Relaxed structures from a DFT study of Mo(CH3C(CH2)(CH3)N)((CH3)3CN)(N(CH3)2)2 adsorbed on Mo(111)

They can include metastable forms and reference structures, such as a clean host or a free molecule. Learned potentials proposed many of the starting structures, and made any amorphous part.

A slab (C12H29Mo109N4), relaxed in rev-vdW-DF2 with the first 54 atoms held:
154
Lattice="13.3588 0 0 -6.6794 11.5691 0 0 0 27.5" pbc="T T F"
Mo 0 2.571 6
Mo 4.453 2.571 6
Mo 8.906 2.571 6
Mo -2.226 6.427 6
Mo 2.227 6.427 6
Mo 6.679 6.427 6
Mo -4.453 10.284 6
Mo 0 10.284 6
Mo 4.453 10.284 6
Mo 2.227 1.286 6.909
Mo 6.679 1.286 6.909
Mo 11.132 1.286 6.909
Mo 0 5.142 6.909
Mo 4.453 5.142 6.909
Mo 8.906 5.142 6.909
Mo -2.226 8.998 6.909
Mo 2.226 8.998 6.909
Mo 6.679 8.998 6.909
Mo 0 0 7.818
Mo 4.453 0 7.818
Mo 8.906 0 7.818
Mo -2.227 3.856 7.818
Mo 2.226 3.856 7.818
Mo 6.679 3.856 7.818
Mo -4.453 7.713 7.818
Mo 0 7.713 7.818
Mo 4.453 7.713 7.818
Mo 0 2.571 8.727
Mo 4.453 2.571 8.727
Mo 8.906 2.571 8.727
Mo -2.226 6.427 8.727
Mo 2.227 6.427 8.727
Mo 6.679 6.427 8.727
Mo -4.453 10.284 8.727
Mo 0 10.284 8.727
Mo 4.453 10.284 8.727
Mo 2.227 1.286 9.636
Mo 6.679 1.286 9.636
Mo 11.132 1.286 9.636
Mo 0 5.142 9.636
Mo 4.453 5.142 9.636
Mo 8.906 5.142 9.636
Mo -2.226 8.998 9.636
Mo 2.226 8.998 9.636
Mo 6.679 8.998 9.636
Mo 0 0 10.545
Mo 4.453 0 10.545
Mo 8.906 0 10.545
Mo -2.227 3.856 10.545
Mo 2.226 3.856 10.545
Mo 6.679 3.856 10.545
Mo -4.453 7.713 10.545
Mo 0 7.713 10.545
Mo 4.453 7.713 10.545
Mo 0.001 2.57 11.454
Mo 4.457 2.578 11.464
Mo 8.909 2.573 11.461
Mo -2.238 6.429 11.471
Mo 2.225 6.426 11.465
Mo 6.693 6.431 11.456
Mo -4.458 10.267 11.467
Mo -0.006 10.278 11.47
Mo 4.453 10.286 11.46
Mo 2.235 1.282 12.367
Mo 6.682 1.279 12.392
Mo 11.128 1.28 12.374
Mo -0.002 5.14 12.38
Mo 8.897 5.139 12.384
Mo 4.466 5.155 12.398
Mo -2.224 8.983 12.39
Mo 2.224 8.996 12.389
Mo 6.669 8.976 12.377
Mo 8.906 0 13.299
Mo 2.241 3.862 13.272
Mo 6.709 3.872 13.263
Mo 11.099 3.859 13.276
Mo -0.016 7.711 13.303
Mo 4.473 7.728 13.257
Mo 8.88 7.677 13.342
Mo 6.668 11.537 13.274
Mo -2.224 11.558 13.281
Mo -0.004 2.556 14.212
Mo -2.226 6.411 14.241
Mo -4.466 10.267 14.163
Mo 4.509 2.58 14.253
Mo 8.896 2.597 14.267
Mo 6.694 6.43 14.304
Mo 2.241 6.454 14.269
Mo -0.036 10.258 14.272
Mo 4.473 10.252 14.264
Mo 2.232 1.296 14.964
Mo 6.689 1.28 15.018
Mo 11.133 1.275 15.005
Mo 0.006 5.113 15.001
Mo 4.446 5.161 15.034
Mo 2.229 9.002 15.02
Mo -2.262 8.982 15.099
Mo 8.928 5.115 15.225
Mo 6.671 9.018 15.161
Mo 4.427 0.051 15.731
Mo 2.216 3.842 15.714
Mo 0.042 7.665 15.745
Mo 2.223 11.565 15.733
Mo -0.012 0.109 15.766
Mo -2.099 3.73 15.779
Mo 6.616 3.803 15.839
Mo -4.412 7.689 15.948
Mo 4.339 7.68 15.862
Mo 6.783 6.526 17.03
N 7.487 8.609 17.05
H -5.136 11.475 17.129
N 8.922 5.94 17.192
H -3.327 10.528 17.175
C -3.529 9.428 17.327
H 9.957 3.523 17.583
H -1.919 6.812 17.63
H 4.125 4.432 17.747
H -1.816 4.502 17.732
N 6.251 4.435 17.844
N 4.915 7.506 17.919
C -5.005 9.444 17.947
H 3.344 6.048 17.979
C -5.501 10.893 18.03
H -2.794 9.13 18.082
H 5.773 9.426 18.133
H 8.222 3.702 18.197
C 10.539 4.268 18.18
H 6.77 10.971 18.207
H 6.941 2.467 18.302
H 4.839 2.919 18.319
C 4.934 4.019 18.364
C 9.789 5.604 18.397
C 7.199 3.521 18.524
C -2.429 6.623 18.592
C 3.795 6.822 18.608
C 5.031 8.802 18.62
H 4.062 9.334 18.604
H 2.998 7.552 18.832
H -5.006 11.426 18.859
H -2.788 7.565 19.007
H 10.797 3.773 19.129
H -1.697 6.207 19.305
H 4.802 4.334 19.416
H 8.542 7.825 19.383
C -5.001 8.898 19.378
H 7.144 3.645 19.619
H 7.933 5.816 19.589
H 4.127 6.377 19.564
C 8.992 5.555 19.739
H 5.311 8.64 19.679
H 7.389 9.077 19.863
H -4.223 9.399 19.975
H 9.029 4.562 20.202
H 9.414 6.261 20.468

A slab (C12H29Mo109N4), relaxed in rev-vdW-DF2 with the first 54 atoms held:
154
Lattice="13.3588 0 0 -6.6794 11.5691 0 0 0 27.5" pbc="T T F"
Mo 0 2.571 6
Mo 4.453 2.571 6
Mo 8.906 2.571 6
Mo -2.226 6.427 6
Mo 2.227 6.427 6
Mo 6.679 6.427 6
Mo -4.453 10.284 6
Mo 0 10.284 6
Mo 4.453 10.284 6
Mo 2.227 1.286 6.909
Mo 6.679 1.286 6.909
Mo 11.132 1.286 6.909
Mo 0 5.142 6.909
Mo 4.453 5.142 6.909
Mo 8.906 5.142 6.909
Mo -2.226 8.998 6.909
Mo 2.226 8.998 6.909
Mo 6.679 8.998 6.909
Mo 0 0 7.818
Mo 4.453 0 7.818
Mo 8.906 0 7.818
Mo -2.227 3.856 7.818
Mo 2.226 3.856 7.818
Mo 6.679 3.856 7.818
Mo -4.453 7.713 7.818
Mo 0 7.713 7.818
Mo 4.453 7.713 7.818
Mo 0 2.571 8.727
Mo 4.453 2.571 8.727
Mo 8.906 2.571 8.727
Mo -2.226 6.427 8.727
Mo 2.227 6.427 8.727
Mo 6.679 6.427 8.727
Mo -4.453 10.284 8.727
Mo 0 10.284 8.727
Mo 4.453 10.284 8.727
Mo 2.227 1.286 9.636
Mo 6.679 1.286 9.636
Mo 11.132 1.286 9.636
Mo 0 5.142 9.636
Mo 4.453 5.142 9.636
Mo 8.906 5.142 9.636
Mo -2.226 8.998 9.636
Mo 2.226 8.998 9.636
Mo 6.679 8.998 9.636
Mo 0 0 10.545
Mo 4.453 0 10.545
Mo 8.906 0 10.545
Mo -2.227 3.856 10.545
Mo 2.226 3.856 10.545
Mo 6.679 3.856 10.545
Mo -4.453 7.713 10.545
Mo 0 7.713 10.545
Mo 4.453 7.713 10.545
Mo -0.002 2.568 11.469
Mo 4.465 2.579 11.464
Mo 8.899 2.577 11.46
Mo -2.23 6.432 11.47
Mo 2.228 6.424 11.465
Mo 6.685 6.412 11.47
Mo -4.453 10.277 11.453
Mo -0.001 10.28 11.455
Mo 4.452 10.289 11.464
Mo 2.235 1.278 12.387
Mo 6.689 1.285 12.371
Mo 11.125 1.294 12.403
Mo 0.003 5.141 12.385
Mo 4.463 5.126 12.397
Mo 8.914 5.131 12.379
Mo -2.228 8.996 12.383
Mo 2.224 8.999 12.385
Mo 6.683 8.992 12.38
Mo 4.479 0.004 13.246
Mo 8.877 0.016 13.267
Mo 13.352 -0.001 13.275
Mo 2.224 3.842 13.289
Mo 6.717 3.833 13.343
Mo 11.11 3.882 13.282
Mo -0.004 7.714 13.295
Mo 4.454 7.711 13.284
Mo 8.914 7.685 13.286
Mo 4.458 2.529 14.233
Mo 6.687 6.417 14.225
Mo -4.445 10.287 14.228
Mo -0.006 10.304 14.246
Mo 4.421 10.282 14.239
Mo -0.028 2.588 14.257
Mo 8.908 2.59 14.282
Mo -2.237 6.377 14.262
Mo 2.244 6.415 14.254
Mo 2.24 1.257 15.01
Mo 11.139 1.301 15.013
Mo 0.012 5.143 15.013
Mo 4.466 5.117 14.993
Mo -2.231 9.011 15.015
Mo 2.22 9.011 15.013
Mo 6.676 9 14.997
Mo 6.667 1.261 15.176
Mo 8.895 5.163 15.196
Mo 2.229 3.843 15.725
Mo 0.018 7.72 15.725
Mo 4.45 7.714 15.722
Mo -6.65 11.538 15.723
Mo -4.434 7.858 15.78
Mo -2.234 11.523 15.849
Mo 2.267 11.533 15.825
Mo -2.068 3.81 15.917
Mo 6.68 3.816 15.938
Mo 8.886 2.735 17.034
N 6.872 2.031 17.128
N 8.138 4.761 17.116
H -2.291 5.505 17.206
H 6.148 6.71 17.382
H 11.79 1.042 17.529
H 4.333 2.854 17.469
H 4.737 10.836 17.605
N 9.721 0.553 17.714
H -3.783 6.857 17.728
C 5.276 0.273 17.833
H 7.977 7.765 17.807
H -0.712 10.984 17.938
C 11.142 0.269 17.994
N 10.66 3.53 18.034
C 5.943 1.591 18.245
C -2.228 4.916 18.167
H 5.636 5.216 18.204
C 7.805 5.635 18.294
C 6.325 6.067 18.264
C 8.607 6.959 18.262
H 1.22 11.144 18.251
C 4.829 2.635 18.43
H 4.41 0.062 18.5
H -1.178 4.936 18.506
H 2.699 10.18 18.532
C 2.272 11.199 18.574
H 5.22 3.564 18.863
H -2.832 5.495 18.884
H 11.361 0.267 19.078
H 4.074 2.239 19.128
H 6.087 6.641 19.175
H -1.212 2.606 19.279
C 11.075 2.87 19.288
H 8.851 7.338 19.266
H 10.474 1.981 19.487
C 6.681 1.48 19.614
H 7.705 1.883 19.557
C 8.016 4.883 19.617
H 2.278 11.529 19.63
H 7.314 4.043 19.686
H 9.031 4.482 19.717
H 6.743 0.441 19.955
H 10.915 3.564 20.132
H 6.148 2.047 20.393
H 7.821 5.553 20.468

A slab (C12H29Mo109N4), relaxed in rev-vdW-DF2 with the first 54 atoms held:
154
Lattice="13.3588 0 0 -6.6794 11.5691 0 0 0 27.5" pbc="T T F"
Mo 0 2.571 6
Mo 4.453 2.571 6
Mo 8.906 2.571 6
Mo -2.226 6.427 6
Mo 2.227 6.427 6
Mo 6.679 6.427 6
Mo -4.453 10.284 6
Mo 0 10.284 6
Mo 4.453 10.284 6
Mo 2.227 1.286 6.909
Mo 6.679 1.286 6.909
Mo 11.132 1.286 6.909
Mo 0 5.142 6.909
Mo 4.453 5.142 6.909
Mo 8.906 5.142 6.909
Mo -2.226 8.998 6.909
Mo 2.226 8.998 6.909
Mo 6.679 8.998 6.909
Mo 0 0 7.818
Mo 4.453 0 7.818
Mo 8.906 0 7.818
Mo -2.227 3.856 7.818
Mo 2.226 3.856 7.818
Mo 6.679 3.856 7.818
Mo -4.453 7.713 7.818
Mo 0 7.713 7.818
Mo 4.453 7.713 7.818
Mo 0 2.571 8.727
Mo 4.453 2.571 8.727
Mo 8.906 2.571 8.727
Mo -2.226 6.427 8.727
Mo 2.227 6.427 8.727
Mo 6.679 6.427 8.727
Mo -4.453 10.284 8.727
Mo 0 10.284 8.727
Mo 4.453 10.284 8.727
Mo 2.227 1.286 9.636
Mo 6.679 1.286 9.636
Mo 11.132 1.286 9.636
Mo 0 5.142 9.636
Mo 4.453 5.142 9.636
Mo 8.906 5.142 9.636
Mo -2.226 8.998 9.636
Mo 2.226 8.998 9.636
Mo 6.679 8.998 9.636
Mo 0 0 10.545
Mo 4.453 0 10.545
Mo 8.906 0 10.545
Mo -2.227 3.856 10.545
Mo 2.226 3.856 10.545
Mo 6.679 3.856 10.545
Mo -4.453 7.713 10.545
Mo 0 7.713 10.545
Mo 4.453 7.713 10.545
Mo 0.001 2.58 11.468
Mo 4.455 2.57 11.461
Mo 8.908 2.584 11.469
Mo -2.22 6.425 11.451
Mo 2.218 6.422 11.465
Mo 6.683 6.424 11.464
Mo -4.451 10.286 11.468
Mo -0.009 10.275 11.471
Mo 4.452 10.287 11.464
Mo 2.234 1.285 12.378
Mo 6.68 1.28 12.37
Mo 11.143 1.283 12.389
Mo -0.012 5.147 12.371
Mo 4.46 5.139 12.383
Mo 8.913 5.165 12.386
Mo -2.243 8.987 12.385
Mo 2.226 8.994 12.384
Mo 6.674 9.001 12.38
Mo 0.003 0.019 13.296
Mo 8.91 0.005 13.286
Mo -2.222 3.89 13.298
Mo 2.206 3.87 13.307
Mo 6.708 3.875 13.294
Mo -4.444 7.71 13.269
Mo -0.032 7.7 13.304
Mo 4.453 7.696 13.288
Mo -2.23 11.538 13.293
Mo 4.456 2.576 14.229
Mo 8.928 2.595 14.179
Mo 2.218 6.418 14.24
Mo -0.007 10.247 14.226
Mo 4.448 10.295 14.248
Mo 0.01 2.588 14.252
Mo -2.252 6.45 14.27
Mo 6.727 6.429 14.279
Mo -4.444 10.25 14.262
Mo 2.25 1.284 15.017
Mo 6.676 1.275 14.983
Mo 4.466 5.131 15.014
Mo 2.236 8.998 14.996
Mo 6.646 9.013 14.995
Mo 11.142 1.279 15.069
Mo 8.903 5.124 15.184
Mo 0.029 5.157 15.164
Mo -2.215 9.019 15.195
Mo 0.04 0.004 15.735
Mo 4.447 7.695 15.727
Mo 2.177 11.555 15.73
Mo 4.453 0.114 15.8
Mo 2.325 3.797 15.779
Mo 6.612 3.799 15.781
Mo 11.119 3.776 15.823
Mo 0.034 7.776 15.835
Mo 8.75 7.795 15.884
Mo -2.355 6.488 16.9
H 7.835 2.619 17.105
N 9.855 4.694 17.131
N -1.413 8.393 17.179
H -4.347 9.437 17.272
H 9.673 1.411 17.384
C 10.386 2.274 17.41
N -0.189 5.449 17.397
H 1.175 7.169 17.519
H -0.918 3.459 17.747
H 0.786 9.975 17.695
H -1.099 11.243 17.674
H -2.803 10.57 17.822
N -4.252 7.38 17.915
C 9.592 3.507 18.027
H 0.823 3.656 17.972
H 1.844 5.639 18
C 0.892 6.216 18.025
H 11.187 1.94 18.09
C 8.102 3.146 18.065
C -0.162 4.169 18.111
C -4.51 8.799 18.192
H 7.445 4.008 18.271
C -1.796 10.604 18.276
C -1.14 9.209 18.412
H 8.324 5.552 18.548
H 7.804 8.953 18.506
C 0.357 9.544 18.616
H 7.906 2.389 18.843
C 8.288 6.595 18.836
H 7.236 6.935 18.809
H 0.958 8.674 18.906
H -3.845 9.231 18.953
H 0.657 6.46 19.079
H -0.303 4.309 19.203
H -1.891 11.119 19.246
H 0.451 10.29 19.423
C 10.058 3.767 19.47
H -2.282 4.17 19.494
H -2.584 8.015 19.596
C -1.583 8.45 19.68
H 8.657 6.7 19.876
H -0.89 7.617 19.867
H 10.043 2.825 20.039
H 9.402 4.483 19.982
H -1.549 9.112 20.56

A slab (C12H29Mo109N4), relaxed in rev-vdW-DF2 with the first 54 atoms held:
154
Lattice="13.3588 0 0 -6.6794 11.5691 0 0 0 27.5" pbc="T T F"
Mo 0 2.571 6
Mo 4.453 2.571 6
Mo 8.906 2.571 6
Mo -2.226 6.427 6
Mo 2.227 6.427 6
Mo 6.679 6.427 6
Mo -4.453 10.284 6
Mo 0 10.284 6
Mo 4.453 10.284 6
Mo 2.227 1.286 6.909
Mo 6.679 1.286 6.909
Mo 11.132 1.286 6.909
Mo 0 5.142 6.909
Mo 4.453 5.142 6.909
Mo 8.906 5.142 6.909
Mo -2.226 8.998 6.909
Mo 2.226 8.998 6.909
Mo 6.679 8.998 6.909
Mo 0 0 7.818
Mo 4.453 0 7.818
Mo 8.906 0 7.818
Mo -2.227 3.856 7.818
Mo 2.226 3.856 7.818
Mo 6.679 3.856 7.818
Mo -4.453 7.713 7.818
Mo 0 7.713 7.818
Mo 4.453 7.713 7.818
Mo 0 2.571 8.727
Mo 4.453 2.571 8.727
Mo 8.906 2.571 8.727
Mo -2.226 6.427 8.727
Mo 2.227 6.427 8.727
Mo 6.679 6.427 8.727
Mo -4.453 10.284 8.727
Mo 0 10.284 8.727
Mo 4.453 10.284 8.727
Mo 2.227 1.286 9.636
Mo 6.679 1.286 9.636
Mo 11.132 1.286 9.636
Mo 0 5.142 9.636
Mo 4.453 5.142 9.636
Mo 8.906 5.142 9.636
Mo -2.226 8.998 9.636
Mo 2.226 8.998 9.636
Mo 6.679 8.998 9.636
Mo 0 0 10.545
Mo 4.453 0 10.545
Mo 8.906 0 10.545
Mo -2.227 3.856 10.545
Mo 2.226 3.856 10.545
Mo 6.679 3.856 10.545
Mo -4.453 7.713 10.545
Mo 0 7.713 10.545
Mo 4.453 7.713 10.545
Mo -0.004 2.561 11.471
Mo 4.458 2.566 11.457
Mo 8.899 2.562 11.474
Mo -2.231 6.425 11.462
Mo 2.233 6.427 11.459
Mo 6.679 6.417 11.463
Mo -4.44 10.297 11.473
Mo -0.007 10.294 11.463
Mo 4.459 10.296 11.456
Mo 2.235 1.299 12.39
Mo 6.655 1.293 12.391
Mo 11.135 1.284 12.396
Mo -0.01 5.136 12.368
Mo 4.456 5.132 12.391
Mo 8.896 5.13 12.39
Mo -2.228 9.001 12.386
Mo 2.236 9.002 12.368
Mo 6.691 9.007 12.375
Mo 0.04 0.025 13.305
Mo 4.462 0.042 13.336
Mo 8.877 0.017 13.299
Mo 2.211 3.832 13.261
Mo 6.663 3.815 13.325
Mo 11.123 3.84 13.293
Mo -4.45 7.716 13.285
Mo 0.009 7.707 13.281
Mo 4.463 7.723 13.257
Mo 2.225 6.412 14.213
Mo 6.701 6.416 14.216
Mo -4.424 10.309 14.249
Mo 0.006 10.261 14.173
Mo 4.478 10.293 14.232
Mo 0.051 2.578 14.277
Mo 4.426 2.588 14.274
Mo 8.873 2.56 14.268
Mo -2.237 6.41 14.253
Mo 11.144 1.27 15.019
Mo 8.866 5.118 15.029
Mo -0.013 5.155 14.994
Mo 4.423 5.157 14.994
Mo -2.208 8.982 14.997
Mo 2.245 8.981 14.992
Mo 6.693 9 14.999
Mo 2.264 1.286 15.226
Mo 6.689 1.276 15.269
Mo 11.119 3.846 15.723
Mo 0.006 7.698 15.727
Mo 8.902 7.701 15.719
Mo 4.481 7.761 15.731
Mo 2.252 11.479 15.767
Mo 6.605 11.511 15.803
Mo 6.64 3.943 15.94
Mo 2.104 4.016 15.895
Mo -2.218 11.511 15.868
Mo 4.326 2.781 17.016
C 6.96 0.049 17.193
N 3.221 0.953 17.201
N 6.331 2.272 17.163
H 0.82 2.853 17.163
H 3.981 6.156 17.206
H 5.738 6.83 17.323
H 9.039 1.813 17.419
H -5.521 10.652 17.38
H -0.637 11 17.395
H 1.06 10.838 17.457
N 5.508 4.737 17.694
C 4.977 6.104 17.734
H -3.377 9.824 17.709
H 0.584 0.77 17.919
N 2.597 3.789 17.998
C 7.008 1.297 18.079
C 1.221 3.286 18.127
C -5.49 11.447 18.174
C 2.669 0.239 18.415
C 8.47 1.671 18.36
H 0.541 4.096 18.437
C -3.294 10.455 18.613
H 7.166 5.472 18.817
H 4.771 6.447 18.764
H 1.142 2.463 18.852
H 8.563 2.615 18.918
H 6.946 3.709 18.877
C 6.415 4.66 18.859
H -2.229 10.582 18.853
H 8.949 0.876 18.954
H 2.333 5.625 19.069
H -5.944 10.987 19.067
H 5.219 0.911 19.228
C 2.82 4.638 19.181
C 6.275 1.133 19.41
H 3.882 4.771 19.383
H -3.759 9.907 19.451
H 3.202 2.051 19.563
C 2.816 1.04 19.743
H 5.859 4.771 19.815
H 6.715 0.297 19.977
H 6.332 2.039 20.033
H 2.379 4.15 20.07
H 1.855 1.126 20.272
H 3.51 0.538 20.431
